Relaxed structures from a DFT study of Bi on W's site at the 1/2⟨111⟩ 71° mixed dislocation in W (Im-3m)

They can include metastable forms and reference structures, such as a clean host or a free molecule. Learned potentials proposed many of the starting structures, and made any amorphous part.

The defect in the dipole's cell (BiW608), relaxed in PBEsol with the first 417 atoms held:
609
Lattice="37.532 0 -0.4553 1.2473 31.2353 0.4388 0 0 8.1959" pbc="T T T"
W 36.922 8.81 -0.157
W 33.022 10.916 -0.154
W 36.726 13.341 -0.213
W 25.342 1.913 -0.13
W 33.29 2.059 -0.055
W 29.279 4.149 -0.1
W 21.42 4.219 -0.142
W 37.208 4.397 -0.07
W 25.363 6.362 -0.116
W 33.159 6.452 -0.11
W 17.566 6.561 -0.118
W 29.231 8.595 -0.12
W 21.526 8.669 -0.101
W 25.385 10.83 -0.106
W 17.797 11.057 -0.054
W 21.614 13.177 -0.065
W 37.399 0.061 0.01
W 13.908 8.953 -0.039
W 6.756 9.249 0.12
W 10.371 11.446 0.058
W 6.653 13.708 0.131
W 2.994 11.273 0.212
W 22.564 31.059 0.244
W 3.523 6.744 0.343
W 3.838 2.419 0.469
W 7.911 0.322 0.568
W 7.907 4.784 0.565
W 15.943 0.062 0.672
W 20.04 2.066 0.737
W 11.978 2.424 0.666
W 35.546 11.012 0.735
W 27.98 1.911 0.811
W 24.043 4.155 0.781
W 31.907 4.207 0.823
W 16.131 4.413 0.751
W 27.957 6.356 0.797
W 20.171 6.474 0.792
W 35.771 6.537 0.798
W 12.288 6.76 0.789
W 24.091 8.611 0.802
W 31.803 8.641 0.783
W 16.423 8.842 0.838
W 27.934 10.818 0.79
W 20.313 10.959 0.836
W 35.968 2.169 0.872
W 12.826 11.303 0.92
W 16.62 13.393 0.892
W 16.709 17.959 0.935
W 9.076 9.259 1.008
W 9.16 13.718 0.997
W 12.926 15.843 0.955
W 9.161 18.182 1.005
W 5.337 20.39 1.029
W 12.977 20.359 0.983
W 16.852 22.491 0.982
W 9.16 22.655 1.008
W 13.052 24.835 1.013
W 5.264 24.85 1.003
W 17.036 26.93 1.043
W 9.16 27.111 1.008
W 5.193 29.272 0.968
W 13.122 29.267 1.047
W 5.451 11.428 1.072
W 1.678 13.475 1.123
W 5.385 15.907 1.051
W 1.912 8.925 1.174
W 2.36 4.516 1.311
W 6.277 6.861 1.318
W 2.561 0.18 1.399
W 6.558 2.53 1.437
W 10.575 0.283 1.526
W 14.682 2.297 1.61
W 10.719 4.663 1.593
W 37.92 15.684 1.569
W 22.698 1.971 1.667
W 30.627 1.967 1.747
W 26.66 4.128 1.707
W 18.784 4.309 1.671
W 34.549 4.293 1.742
W 22.768 6.404 1.702
W 30.556 6.389 1.712
W 14.949 6.658 1.708
W 26.66 8.584 1.707
W 18.968 8.748 1.732
W 34.368 8.715 1.682
W 30.483 10.849 1.685
W 22.843 10.88 1.731
W 11.452 9.096 1.848
W 15.3 11.17 1.795
W 19.111 13.28 1.779
W 15.421 15.735 1.838
W 7.911 11.514 1.931
W 11.654 13.638 1.864
W 7.902 15.95 1.929
W 11.69 18.141 1.892
W 15.507 20.279 1.878
W 7.886 20.421 1.924
W 4.017 22.598 1.932
W 11.729 22.629 1.912
W 15.649 24.765 1.923
W 7.863 24.883 1.917
W 3.912 27.032 1.891
W 11.777 27.084 1.933
W 7.839 29.327 1.903
W 4.376 9.074 2.019
W 4.16 13.613 1.998
W 4.102 18.114 1.963
W 15.78 29.173 1.978
W 19.877 31.177 2.043
W 0.517 11.131 2.072
W 0.861 6.637 2.158
W 35.952 31.177 2.249
W 5.245 0.282 2.342
W 1.129 2.289 2.257
W 5.096 4.655 2.27
W 9.261 2.533 2.429
W 13.256 0.18 2.469
W 17.369 2.176 2.541
W 9.531 6.867 2.54
W 36.726 13.341 2.519
W 25.342 1.913 2.602
W 29.279 4.149 2.632
W 21.42 4.219 2.59
W 13.451 4.529 2.555
W 25.363 6.362 2.616
W 33.159 6.452 2.622
W 17.566 6.561 2.614
W 29.231 8.595 2.612
W 21.526 8.669 2.631
W 36.922 8.81 2.575
W 25.385 10.83 2.626
W 33.022 10.916 2.578
W 37.399 0.061 2.742
W 33.29 2.059 2.677
W 37.208 4.397 2.662
W 13.908 8.953 2.693
W 17.797 11.057 2.678
W 21.614 13.177 2.667
W 14.137 13.515 2.74
W 17.91 15.619 2.723
W 10.371 11.446 2.79
W 10.42 15.925 2.807
W 14.206 18.062 2.78
W 6.628 18.173 2.849
W 18.023 20.182 2.768
W 10.435 20.409 2.82
W 6.588 22.644 2.835
W 14.294 22.57 2.815
W 18.254 24.677 2.832
W 2.66 24.786 2.824
W 10.456 24.877 2.831
W 6.541 27.09 2.815
W 2.529 29.18 2.769
W 10.478 29.326 2.844
W 6.756 9.249 2.852
W 2.994 11.273 2.944
W 6.653 13.708 2.863
W 2.88 15.809 2.904
W 2.798 20.323 2.869
W 14.401 27.02 2.856
W 18.451 29.062 2.905
W 22.564 31.059 2.976
W 3.523 6.744 3.075
W 3.838 2.419 3.201
W 7.911 0.322 3.3
W 7.907 4.784 3.297
W 15.943 0.062 3.404
W 11.978 2.424 3.398
W 27.98 1.911 3.543
W 20.04 2.066 3.469
W 24.043 4.155 3.513
W 16.131 4.413 3.483
W 27.957 6.356 3.529
W 20.171 6.474 3.524
W 35.771 6.537 3.53
W 12.288 6.76 3.521
W 24.091 8.611 3.534
W 31.803 8.641 3.515
W 27.934 10.818 3.522
W 35.546 11.012 3.467
W 35.968 2.169 3.604
W 31.907 4.207 3.555
W 16.423 8.842 3.57
W 20.313 10.959 3.568
W 16.62 13.393 3.624
W 9.076 9.259 3.741
W 12.826 11.303 3.652
W 9.16 13.718 3.729
W 12.926 15.843 3.687
W 16.709 17.959 3.667
W 9.161 18.182 3.737
W 12.977 20.359 3.715
W 16.852 22.491 3.714
W 9.16 22.655 3.74
W 13.052 24.835 3.745
W 5.264 24.85 3.735
W 9.16 27.111 3.74
W 5.193 29.272 3.7
W 5.451 11.428 3.804
W 5.385 15.907 3.783
W 5.337 20.39 3.761
W 17.036 26.93 3.775
W 13.122 29.267 3.779
W 1.912 8.925 3.906
W 1.678 13.475 3.855
W 2.36 4.516 4.043
W 6.277 6.861 4.05
W 2.561 0.18 4.131
W 6.558 2.53 4.169
W 10.576 0.283 4.258
W 14.682 2.297 4.342
W 10.719 4.663 4.325
W 37.92 15.684 4.301
W 22.698 1.971 4.399
W 26.66 4.128 4.439
W 18.784 4.309 4.403
W 22.768 6.404 4.434
W 30.556 6.389 4.444
W 14.949 6.658 4.44
W 26.66 8.584 4.439
W 34.368 8.715 4.414
W 30.483 10.849 4.417
W 30.627 1.967 4.479
W 34.549 4.293 4.474
W 18.968 8.748 4.464
W 22.843 10.88 4.463
W 15.3 11.17 4.526
W 19.111 13.28 4.511
W 11.452 9.096 4.58
W 11.655 13.638 4.596
W 15.421 15.735 4.57
W 11.69 18.141 4.624
W 15.507 20.279 4.61
W 11.729 22.629 4.644
W 7.863 24.883 4.649
W 3.912 27.032 4.623
W 7.839 29.327 4.635
W 7.911 11.514 4.663
W 4.16 13.613 4.73
W 7.902 15.95 4.661
W 4.102 18.114 4.695
W 7.886 20.421 4.656
W 4.017 22.598 4.664
W 15.649 24.765 4.655
W 11.777 27.084 4.665
W 15.78 29.173 4.71
W 4.376 9.074 4.751
W 0.517 11.131 4.804
W 19.877 31.177 4.775
W 0.861 6.637 4.89
W 1.129 2.289 4.989
W 5.096 4.655 5.002
W 35.952 31.177 4.981
W 5.245 0.282 5.074
W 13.256 0.18 5.201
W 9.261 2.533 5.161
W 25.342 1.913 5.334
W 17.369 2.176 5.273
W 21.42 4.219 5.322
W 13.451 4.529 5.287
W 25.363 6.362 5.348
W 17.566 6.561 5.346
W 9.53 6.866 5.272
W 29.231 8.595 5.344
W 36.922 8.81 5.307
W 33.022 10.916 5.31
W 36.726 13.341 5.251
W 33.29 2.059 5.409
W 29.279 4.149 5.364
W 37.207 4.397 5.394
W 33.159 6.452 5.354
W 21.526 8.669 5.363
W 13.908 8.953 5.425
W 25.385 10.83 5.358
W 17.797 11.057 5.41
W 21.614 13.177 5.399
W 37.399 0.061 5.474
W 10.371 11.446 5.522
W 14.137 13.515 5.472
W 17.91 15.619 5.455
W 10.42 15.925 5.539
W 14.206 18.062 5.511
W 18.023 20.182 5.5
W 14.294 22.57 5.547
W 6.541 27.09 5.547
W 2.529 29.18 5.501
W 6.756 9.249 5.584
W 6.653 13.708 5.595
W 2.88 15.809 5.636
W 6.628 18.173 5.581
W 2.798 20.323 5.601
W 10.435 20.409 5.552
W 6.588 22.644 5.567
W 18.254 24.677 5.564
W 2.66 24.786 5.556
W 10.456 24.877 5.563
W 14.401 27.02 5.588
W 18.451 29.062 5.637
W 10.478 29.326 5.576
W 2.994 11.273 5.676
W 22.564 31.059 5.708
W 3.523 6.744 5.807
W 3.838 2.419 5.933
W 7.911 0.322 6.032
W 7.907 4.784 6.029
W 15.943 0.062 6.136
W 11.978 2.424 6.13
W 20.04 2.066 6.201
W 24.043 4.155 6.245
W 16.131 4.413 6.215
W 31.803 8.641 6.246
W 35.546 11.012 6.199
W 27.98 1.911 6.275
W 35.968 2.169 6.336
W 31.907 4.207 6.287
W 27.957 6.356 6.261
W 20.171 6.474 6.256
W 35.771 6.537 6.262
W 12.288 6.76 6.253
W 24.091 8.611 6.266
W 16.423 8.842 6.302
W 27.934 10.818 6.254
W 20.313 10.959 6.3
W 12.826 11.303 6.384
W 16.62 13.393 6.356
W 12.926 15.843 6.419
W 16.709 17.959 6.399
W 12.977 20.359 6.447
W 16.852 22.491 6.446
W 5.193 29.272 6.432
W 9.076 9.26 6.472
W 5.451 11.428 6.536
W 9.16 13.718 6.46
W 5.385 15.907 6.515
W 9.161 18.182 6.469
W 5.337 20.39 6.493
W 9.16 22.655 6.472
W 13.052 24.835 6.477
W 5.264 24.85 6.467
W 17.036 26.93 6.507
W 9.16 27.111 6.472
W 13.122 29.267 6.511
W 1.912 8.925 6.638
W 1.678 13.475 6.587
W 2.36 4.516 6.775
W 6.277 6.861 6.782
W 2.561 0.18 6.863
W 6.558 2.53 6.901
W 10.575 0.283 6.99
W 37.92 15.684 7.033
W 22.698 1.971 7.132
W 14.682 2.297 7.074
W 18.784 4.309 7.135
W 10.719 4.663 7.057
W 34.368 8.715 7.146
W 30.483 10.849 7.149
W 30.627 1.967 7.211
W 26.66 4.128 7.171
W 34.549 4.293 7.206
W 22.768 6.404 7.166
W 30.556 6.389 7.176
W 14.949 6.658 7.172
W 26.66 8.584 7.171
W 18.968 8.748 7.196
W 22.843 10.88 7.195
W 19.111 13.28 7.243
W 11.452 9.096 7.312
W 15.3 11.17 7.259
W 11.654 13.638 7.328
W 15.421 15.735 7.302
W 15.507 20.279 7.342
W 7.911 11.514 7.395
W 7.902 15.95 7.393
W 4.102 18.114 7.427
W 11.69 18.141 7.356
W 7.886 20.421 7.388
W 4.017 22.598 7.396
W 11.729 22.629 7.376
W 15.649 24.765 7.387
W 7.863 24.883 7.381
W 3.912 27.032 7.355
W 11.777 27.084 7.397
W 15.78 29.173 7.442
W 7.839 29.327 7.367
W 4.376 9.074 7.483
W 0.517 11.131 7.536
W 4.16 13.613 7.462
W 19.877 31.177 7.507
W 0.861 6.637 7.622
W 1.129 2.289 7.721
W 5.096 4.655 7.734
W 35.952 31.177 7.713
W 5.245 0.282 7.806
W 13.256 0.18 7.933
W 9.261 2.532 7.893
W 17.369 2.176 8.005
W 13.451 4.529 8.019
W 9.531 6.866 8.004
W 14.137 13.515 8.204
W 17.91 15.619 8.187
W 14.206 18.062 8.244
W 18.023 20.182 8.232
W 2.529 29.18 8.234
W 10.42 15.925 8.271
W 6.628 18.173 8.313
W 2.798 20.323 8.333
W 10.435 20.409 8.284
W 6.588 22.644 8.299
W 14.294 22.57 8.279
W 18.254 24.677 8.296
W 2.66 24.786 8.288
W 10.456 24.877 8.295
W 14.401 27.02 8.32
W 6.541 27.09 8.279
W 10.478 29.326 8.308
W 2.88 15.809 8.368
W 18.451 29.062 8.369
W 29.192 13.064 -0.135
W 26.212 24.378 0.181
W 22.366 26.711 0.161
W 26.554 28.711 0.285
W 30.743 26.607 0.436
W 30.575 30.962 0.37
W 34.697 28.953 0.455
W 35.31 20.102 0.647
W 34.967 24.604 0.558
W 35.433 15.552 0.69
W 31.662 17.621 0.726
W 31.539 22.13 0.745
W 24.129 13.095 0.821
W 31.718 13.124 0.751
W 27.918 15.284 0.785
W 24.162 17.593 0.848
W 27.894 19.692 0.786
W 20.398 15.501 0.875
W 20.515 20.066 0.918
W 24.351 22.133 0.867
W 1.456 22.523 1.033
W 20.869 24.58 1.005
W 1.273 26.946 0.972
W 1.592 18.017 1.08
W 25.09 26.582 1.127
W 21.136 28.943 1.104
W 25.243 30.959 1.188
W 29.263 28.718 1.276
W 33.262 31.064 1.314
W 29.587 24.444 1.42
W 33.466 26.726 1.401
W 37.387 29.071 1.387
W 37.811 20.224 1.526
W 37.585 24.702 1.462
W 34.229 13.221 1.636
W 34.144 17.76 1.595
W 33.942 22.306 1.555
W 26.659 13.053 1.709
W 30.436 15.329 1.665
W 26.66 17.515 1.716
W 30.365 19.806 1.654
W 26.727 21.963 1.714
W 22.892 15.391 1.758
W 19.198 17.844 1.821
W 22.986 19.929 1.792
W 19.393 22.396 1.874
W 23.524 24.478 1.93
W 19.689 26.826 1.963
W 23.841 28.816 2.05
W 27.91 26.461 2.144
W 27.907 30.92 2.145
W 31.993 28.834 2.239
W 36.15 26.843 2.331
W 36.447 22.426 2.425
W 32.31 24.498 2.371
W 32.94 15.429 2.544
W 36.627 17.895 2.476
W 32.838 19.955 2.517
W 29.192 13.065 2.598
W 25.398 15.306 2.641
W 29.166 17.52 2.588
W 21.68 17.718 2.704
W 25.438 19.785 2.652
W 29.065 22.003 2.679
W 21.903 22.282 2.749
W 26.293 24.369 2.908
W 22.367 26.71 2.893
W 26.556 28.713 3.018
W 30.575 30.962 3.102
W 30.743 26.612 3.168
W 34.699 28.953 3.186
W 34.965 24.602 3.291
W 35.433 15.553 3.422
W 35.309 20.105 3.379
W 31.466 22.16 3.444
W 31.718 13.123 3.483
W 27.917 15.285 3.515
W 31.656 17.632 3.451
W 27.902 19.711 3.513
W 24.13 13.096 3.554
W 20.398 15.502 3.607
W 24.163 17.59 3.578
W 20.513 20.065 3.648
W 24.364 22.136 3.588
W 20.869 24.582 3.737
W 1.272 26.945 3.704
W 1.592 18.017 3.812
W 1.453 22.523 3.766
W 21.138 28.943 3.836
W 25.105 26.574 3.854
W 25.243 30.958 3.92
W 29.265 28.718 4.007
W 33.263 31.064 4.047
W 29.553 24.43 4.096
W 33.468 26.73 4.133
W 37.386 29.071 4.119
W 37.584 24.703 4.196
W 34.14 17.759 4.33
W 37.81 20.223 4.26
W 33.912 22.312 4.285
W 26.659 13.053 4.442
W 34.229 13.22 4.368
W 30.438 15.33 4.399
W 30.368 19.806 4.383
W 26.722 21.953 4.441
W 22.891 15.39 4.49
W 26.66 17.519 4.45
W 22.984 19.93 4.522
W 19.198 17.844 4.553
W 19.391 22.395 4.605
W 23.534 24.476 4.656
W 19.689 26.826 4.695
W 23.841 28.816 4.78
W 27.905 26.474 4.875
W 27.908 30.92 4.878
W 31.999 28.843 4.969
W 32.312 24.506 5.097
W 36.148 26.843 5.063
W 36.627 17.894 5.206
W 32.831 19.963 5.24
W 36.436 22.427 5.154
W 29.192 13.066 5.329
W 32.941 15.426 5.274
W 29.164 17.522 5.314
W 29.056 22.021 5.3
W 25.4 15.309 5.371
W 21.679 17.718 5.435
W 25.431 19.772 5.379
W 21.89 22.283 5.475
W 26.312 24.363 5.649
W 22.368 26.708 5.623
W 26.555 28.712 5.749
W 30.576 30.964 5.834
W 30.752 26.625 5.894
W 34.698 28.953 5.92
W 34.963 24.603 6.022
W 35.306 20.105 6.11
W 31.718 13.123 6.216
W 27.918 15.284 6.249
W 35.433 15.552 6.154
W 31.658 17.627 6.188
W 27.908 19.709 6.236
W 31.449 22.161 6.154
W 24.13 13.096 6.286
W 20.398 15.501 6.339
W 24.159 17.59 6.31
W 24.318 22.132 6.313
W 20.512 20.065 6.381
W 1.272 26.946 6.437
W 1.592 18.017 6.544
W 1.454 22.523 6.498
W 20.868 24.582 6.47
W 25.098 26.58 6.578
W 21.138 28.942 6.568
W 29.546 24.515 6.742
W 29.26 28.72 6.74
W 25.243 30.958 6.653
W 33.264 31.065 6.78
W 37.584 24.701 6.926
W 33.468 26.726 6.867
W 37.387 29.072 6.851
W 37.808 20.225 6.99
W 33.92 22.312 7.01
W 34.23 13.22 7.1
W 30.436 15.33 7.129
W 34.142 17.76 7.059
W 30.372 19.797 7.106
W 26.639 21.926 7.137
W 26.659 13.054 7.174
W 22.892 15.39 7.222
W 26.654 17.509 7.178
W 19.198 17.843 7.285
W 22.981 19.926 7.255
W 19.392 22.396 7.34
W 23.526 24.48 7.389
W 19.688 26.827 7.427
W 23.839 28.817 7.512
W 27.891 26.47 7.618
W 27.907 30.921 7.61
W 31.992 28.834 7.705
W 32.305 24.494 7.832
W 36.149 26.843 7.794
W 36.628 17.894 7.938
W 36.435 22.427 7.885
W 32.94 15.43 8.005
W 29.166 17.522 8.047
W 32.834 19.955 7.974
W 25.399 15.309 8.105
W 25.431 19.775 8.112
Bi 29.033 22.174 8.1
W 21.678 17.717 8.169
W 21.903 22.283 8.214
